Relaxed surfaces of InSi17Ta36C18 (P-6m2)

Miller indices refer to the conventional cell with roughly a = 9.5 Å, c = 12.8 Å. A slab's termination, or an adsorbate's site, needn't be the most stable one. Unless it was free, the lattice is the bulk crystal's, which may come from another functional.

A (10-10) slab (36 C, 2 In, 34 Si and 72 Ta atoms), relaxed in r2SCAN with the first 72 atoms held:
144
Lattice="9.5426 0 0 0 12.58 0 0 0 31.462" pbc="T T F"
Si 3.152 0 11.984
Si 6.391 0 11.984
Si 0 0 12.064
C 0 3.188 12.064
C 3.177 3.202 12.08
C 6.365 3.202 12.08
C 0 9.392 12.064
C 3.177 9.378 12.08
C 6.365 9.378 12.08
Ta 1.586 1.928 12.98
Ta 4.771 1.905 12.961
Ta 7.957 1.928 12.98
Si 1.613 6.29 12.996
Si 4.771 6.29 13.029
Si 7.929 6.29 12.996
Ta 1.586 10.652 12.98
Ta 4.771 10.675 12.961
Ta 7.957 10.652 12.98
Ta 0 4.394 13.884
Ta 3.189 4.356 13.905
Ta 6.354 4.356 13.905
Ta 0 8.186 13.884
Ta 3.189 8.224 13.905
Ta 6.354 8.224 13.905
Si 1.506 0 14.834
Si 4.771 0 14.819
Si 8.036 0 14.834
C 4.771 3.143 14.819
C 1.603 3.202 14.808
C 7.94 3.202 14.808
C 1.603 9.378 14.808
C 4.771 9.437 14.819
C 7.94 9.378 14.808
Ta 3.163 1.905 15.748
Ta 6.38 1.905 15.748
Ta 0 2.066 15.711
Si 0 6.29 15.715
Si 3.221 6.29 15.714
Si 6.322 6.29 15.714
Ta 0 10.514 15.711
Ta 3.163 10.675 15.748
Ta 6.38 10.675 15.748
Ta 1.603 4.419 16.648
Ta 4.771 4.356 16.646
Ta 7.94 4.419 16.648
Ta 1.603 8.161 16.648
Ta 4.771 8.224 16.646
Ta 7.94 8.161 16.648
In 0 0 17.574
Si 3.126 0 17.639
Si 6.417 0 17.639
C 3.197 3.202 17.569
C 6.346 3.202 17.569
C 0 3.251 17.574
C 0 9.329 17.574
C 3.197 9.378 17.569
C 6.346 9.378 17.569
Ta 4.771 1.928 18.497
Ta 1.614 2.066 18.505
Ta 7.929 2.066 18.505
Si 1.61 6.29 18.503
Si 4.771 6.29 18.466
Si 7.933 6.29 18.503
Ta 1.614 10.514 18.505
Ta 7.929 10.514 18.505
Ta 4.771 10.652 18.497
Ta 0 4.419 19.425
Ta 3.195 4.394 19.419
Ta 6.347 4.394 19.419
Ta 0 8.161 19.425
Ta 3.195 8.186 19.419
Ta 6.347 8.186 19.419
Si 4.771 6.29 7.349
Si 1.528 6.29 7.358
Si 8.015 6.29 7.358
Ta 0 4.504 8.535
Ta 3.172 4.565 8.512
Ta 6.37 4.565 8.512
Ta 3.172 8.015 8.512
Ta 6.37 8.015 8.512
Ta 0 8.076 8.535
In 4.771 0 9.083
C 1.584 3.26 9.228
C 4.771 3.305 9.229
C 7.959 3.26 9.228
C 1.584 9.32 9.228
C 4.771 9.275 9.229
C 7.959 9.32 9.228
Si 1.776 0 9.771
Si 7.766 0 9.771
Ta 0 2.01 10.204
Ta 3.17 2.151 10.199
Ta 6.373 2.151 10.199
Ta 3.17 10.429 10.199
Ta 6.373 10.429 10.199
Ta 0 10.57 10.204
Si 0 6.29 10.3
Si 3.168 6.29 10.326
Si 6.374 6.29 10.326
Ta 1.581 4.421 11.198
Ta 4.771 4.444 11.216
Ta 7.962 4.421 11.198
Ta 4.771 8.136 11.216
Ta 1.581 8.159 11.198
Ta 7.962 8.159 11.198
Si 1.629 0 20.212
Si 7.913 0 20.212
Si 4.771 0 20.297
C 1.595 3.225 20.362
C 4.771 3.201 20.351
C 7.947 3.225 20.362
C 1.595 9.355 20.362
C 4.771 9.379 20.351
C 7.947 9.355 20.362
Ta 0 1.886 21.208
Ta 3.183 1.893 21.249
Ta 6.36 1.893 21.249
Ta 0 10.694 21.208
Ta 3.183 10.687 21.249
Ta 6.36 10.687 21.249
Si 0 6.29 21.391
Si 3.197 6.29 21.365
Si 6.346 6.29 21.365
Ta 1.594 4.34 22.136
Ta 4.771 4.328 22.132
Ta 7.949 4.34 22.136
Ta 1.594 8.241 22.136
Ta 7.949 8.241 22.136
Ta 4.771 8.252 22.132
Si 0 0 23.141
C 0 3.233 23.13
C 0 9.347 23.13
Si 3.21 0 23.22
Si 6.332 0 23.22
C 3.177 3.252 23.161
C 6.366 3.252 23.161
C 3.177 9.328 23.161
C 6.366 9.328 23.161
Ta 1.591 1.93 23.733
Ta 7.952 1.93 23.733
Ta 1.591 10.65 23.733
Ta 7.952 10.65 23.733
Ta 4.771 1.968 23.771
Ta 4.771 10.612 23.771

A (10-10) slab (36 C, 2 In, 34 Si and 72 Ta atoms), relaxed in r2SCAN with the first 63 atoms held:
144
Lattice="9.5426 0 0 0 12.58 0 0 0 30.5299" pbc="T T F"
Ta 1.586 1.928 12.048
Ta 4.771 1.905 12.029
Ta 7.957 1.928 12.048
Ta 1.586 10.652 12.048
Ta 4.771 10.675 12.029
Ta 7.957 10.652 12.048
Si 1.613 6.29 12.064
Si 4.771 6.29 12.097
Si 7.929 6.29 12.064
Ta 0 4.394 12.952
Ta 3.189 4.356 12.973
Ta 6.354 4.356 12.973
Ta 0 8.186 12.952
Ta 3.189 8.224 12.973
Ta 6.354 8.224 12.973
Si 1.506 0 13.902
Si 4.771 0 13.887
Si 8.036 0 13.902
C 4.771 3.143 13.887
C 1.603 3.202 13.876
C 7.94 3.202 13.876
C 1.603 9.378 13.876
C 4.771 9.437 13.887
C 7.94 9.378 13.876
Ta 3.163 1.905 14.816
Ta 6.38 1.905 14.816
Ta 0 2.066 14.778
Si 0 6.29 14.783
Si 3.221 6.29 14.782
Si 6.322 6.29 14.782
Ta 0 10.514 14.778
Ta 3.163 10.675 14.816
Ta 6.38 10.675 14.816
Ta 1.603 4.419 15.716
Ta 4.771 4.356 15.714
Ta 7.94 4.419 15.716
Ta 1.603 8.161 15.716
Ta 4.771 8.224 15.714
Ta 7.94 8.161 15.716
In 0 0 16.642
C 3.197 3.202 16.637
C 6.346 3.202 16.637
C 0 3.251 16.642
C 0 9.329 16.642
C 3.197 9.378 16.637
C 6.346 9.378 16.637
Si 3.126 0 16.707
Si 6.417 0 16.707
Si 4.771 6.29 17.534
Ta 4.771 1.928 17.565
Ta 1.614 2.066 17.573
Ta 7.929 2.066 17.573
Si 1.61 6.29 17.571
Si 7.933 6.29 17.571
Ta 1.614 10.514 17.573
Ta 7.929 10.514 17.573
Ta 4.771 10.652 17.565
Ta 0 4.419 18.492
Ta 3.195 4.394 18.487
Ta 6.347 4.394 18.487
Ta 0 8.161 18.492
Ta 3.195 8.186 18.487
Ta 6.347 8.186 18.487
Ta 0 4.708 7.719
Ta 3.175 4.747 7.715
Ta 6.367 4.747 7.715
Ta 3.175 7.833 7.715
Ta 6.367 7.833 7.715
Ta 0 7.872 7.719
In 4.771 0 8.098
C 1.573 3.396 8.255
C 4.771 3.441 8.261
C 7.97 3.396 8.255
C 4.771 9.139 8.261
C 1.573 9.184 8.255
C 7.97 9.184 8.255
Si 1.825 0 8.776
Si 7.717 0 8.776
Ta 0 2.107 9.192
Ta 3.174 2.229 9.187
Ta 6.369 2.229 9.187
Ta 3.174 10.351 9.187
Ta 6.369 10.351 9.187
Ta 0 10.473 9.192
Si 0 6.29 9.594
Si 3.168 6.29 9.622
Si 6.375 6.29 9.622
Ta 1.582 4.382 10.313
Ta 4.771 4.403 10.334
Ta 7.96 4.382 10.313
Ta 1.582 8.198 10.313
Ta 4.771 8.177 10.334
Ta 7.96 8.198 10.313
Si 3.21 0 10.902
Si 6.333 0 10.902
Si 0 0 10.959
C 0 3.135 11.132
C 0 9.445 11.132
C 3.181 3.154 11.161
C 6.362 3.154 11.161
C 3.181 9.426 11.161
C 6.362 9.426 11.161
Si 1.602 0 19.255
Si 4.771 0 19.347
Si 7.941 0 19.255
C 1.593 3.225 19.394
C 4.771 3.162 19.354
C 7.95 3.225 19.394
C 1.593 9.355 19.394
C 4.771 9.418 19.354
C 7.95 9.355 19.394
Ta 0 1.916 20.23
Ta 3.169 1.872 20.247
Ta 6.374 1.872 20.247
Ta 0 10.664 20.23
Ta 3.169 10.708 20.247
Ta 6.374 10.708 20.247
Si 3.319 6.29 20.531
Si 6.224 6.29 20.531
Si 0 6.29 20.58
Ta 4.771 4.157 21.262
Ta 1.639 4.26 21.297
Ta 7.903 4.26 21.297
Ta 1.639 8.32 21.297
Ta 7.903 8.32 21.297
Ta 4.771 8.423 21.262
Si 0 0 22.057
Si 3.156 0 22.107
Si 6.387 0 22.107
C 0 3.137 22.186
C 3.18 3.103 22.241
C 6.363 3.103 22.241
C 0 9.443 22.186
C 3.18 9.477 22.241
C 6.363 9.477 22.241
Si 4.771 6.29 22.604
Ta 1.571 1.842 22.812
Ta 4.771 1.805 22.833
Ta 7.971 1.842 22.812
Ta 1.571 10.738 22.812
Ta 7.971 10.738 22.812
Ta 4.771 10.775 22.833
Si 1.173 6.29 22.873
Si 8.37 6.29 22.873

A (10-11) slab (36 C, 2 In, 34 Si and 72 Ta atoms), relaxed in r2SCAN with the first 48 atoms held:
144
Lattice="9.5426 0 0 4.7713 15.0517 0 0 0 27.8616" pbc="T T F"
Ta 1.576 1.291 12.076
Ta 4.771 1.267 12.067
Ta 7.967 1.291 12.076
Ta 7.96 11.632 12.273
Ta 11.125 11.632 12.273
Ta 4.771 11.676 12.276
C 9.543 10.116 12.37
C 6.374 10.172 12.393
C 12.711 10.172 12.393
Ta 7.934 8.572 12.467
Ta 11.151 8.572 12.467
Ta 4.771 8.726 12.524
Ta 3.158 3.739 12.591
Ta 6.385 3.739 12.591
Si 6.384 13.748 12.574
Si 9.543 13.729 12.602
Si 12.701 13.748 12.574
Ta 9.543 3.858 12.66
In 4.771 5.977 12.947
Si 7.897 5.941 13.001
Si 11.188 5.941 13.001
C 3.177 1.779 13.504
C 6.365 1.779 13.504
C 9.543 1.8 13.499
Ta 4.771 14.844 14.357
Ta 7.96 14.864 14.396
Ta 11.125 14.864 14.396
Ta 9.543 10.127 14.563
Ta 6.374 10.178 14.6
Ta 12.711 10.178 14.6
C 4.771 8.694 14.732
C 7.968 8.656 14.701
C 11.117 8.656 14.701
Ta 9.543 7.081 14.777
Si 4.771 12.254 14.847
Si 7.992 12.255 14.846
Si 11.093 12.255 14.846
Ta 3.158 7.192 14.859
Ta 6.385 7.192 14.859
Ta 1.586 2.35 14.956
Ta 4.771 2.379 14.953
Ta 7.957 2.35 14.956
Si 3.152 4.508 15.182
Si 6.391 4.508 15.182
Si 9.543 4.464 15.249
C 1.603 0.282 15.784
C 4.771 0.325 15.826
C 7.94 0.282 15.784
Si 1.438 1.913 7.465
Si 8.105 1.913 7.465
Ta 4.771 4.437 7.536
Si 4.771 1.873 7.552
Ta 1.531 4.492 7.597
Ta 8.011 4.492 7.597
C 6.363 13.205 7.691
C 9.543 13.231 7.704
C 12.722 13.205 7.691
Ta 4.771 14.709 7.849
Ta 7.94 14.723 7.861
Ta 11.145 14.723 7.861
Si 4.771 9.142 7.959
Si 7.863 9.129 8.005
Si 11.222 9.129 8.005
Ta 4.771 11.781 8.01
Ta 7.957 11.791 8.018
Ta 11.128 11.791 8.018
Ta 3.211 6.931 8.196
Ta 6.331 6.931 8.196
Ta 9.543 6.967 8.235
C 3.153 4.782 8.873
C 6.39 4.782 8.873
C 9.543 4.848 8.988
Ta 3.166 2.744 9.711
Ta 6.377 2.744 9.711
Ta 9.543 2.795 9.773
Ta 6.364 13.165 10.046
Ta 12.721 13.165 10.046
Ta 9.543 10.06 10.136
C 4.771 11.641 10.136
C 7.96 11.631 10.136
C 11.126 11.631 10.136
Ta 9.543 13.172 10.063
Ta 6.356 10.086 10.153
Ta 12.729 10.086 10.153
Si 3.169 0.219 10.276
Si 6.374 0.219 10.276
Si 9.543 0.238 10.265
Ta 4.771 5.244 10.25
Ta 7.923 5.364 10.396
Ta 11.162 5.364 10.396
Si 3.289 7.488 10.654
Si 6.254 7.488 10.654
Si 9.543 7.473 10.677
C 4.771 3.223 11.132
C 1.582 3.271 11.167
C 7.961 3.271 11.167
Ta 6.369 13.319 16.685
Ta 12.716 13.319 16.685
Ta 9.543 13.353 16.703
Ta 4.771 8.677 16.908
Ta 7.964 8.673 16.899
Ta 11.121 8.673 16.899
Ta 4.771 5.571 16.998
Ta 7.955 5.585 17.016
Ta 11.13 5.585 17.016
C 3.179 7.167 17.023
C 6.364 7.167 17.023
C 9.543 7.162 16.996
Ta 9.543 0.803 17.175
Ta 3.176 0.879 17.232
Ta 6.367 0.879 17.232
Si 6.37 10.745 17.217
Si 12.716 10.745 17.217
Si 9.543 10.759 17.183
Si 4.771 2.982 17.516
Si 1.517 2.944 17.57
Si 8.025 2.944 17.57
C 7.95 13.842 18.103
C 11.135 13.842 18.103
C 4.771 13.853 18.127
Ta 3.195 7.077 19.133
Ta 6.348 7.077 19.133
Ta 9.543 7.134 19.125
Ta 3.171 4.105 19.192
Ta 6.372 4.105 19.192
Ta 9.543 4.284 19.2
Ta 4.771 11.842 19.157
Ta 7.952 11.814 19.167
Ta 11.133 11.814 19.167
C 4.771 5.573 19.349
C 7.931 5.647 19.371
C 11.154 5.647 19.371
Ta 6.392 14.375 19.458
Ta 9.543 14.369 19.462
Ta 12.693 14.375 19.458
Si 4.771 9.185 19.688
Si 7.887 9.172 19.676
Si 11.198 9.172 19.676
Si 3.424 1.542 19.96
Si 6.118 1.542 19.96
C 6.37 12.538 20.238
C 9.543 12.49 20.245
C 12.715 12.538 20.238
In 9.543 1.729 20.345
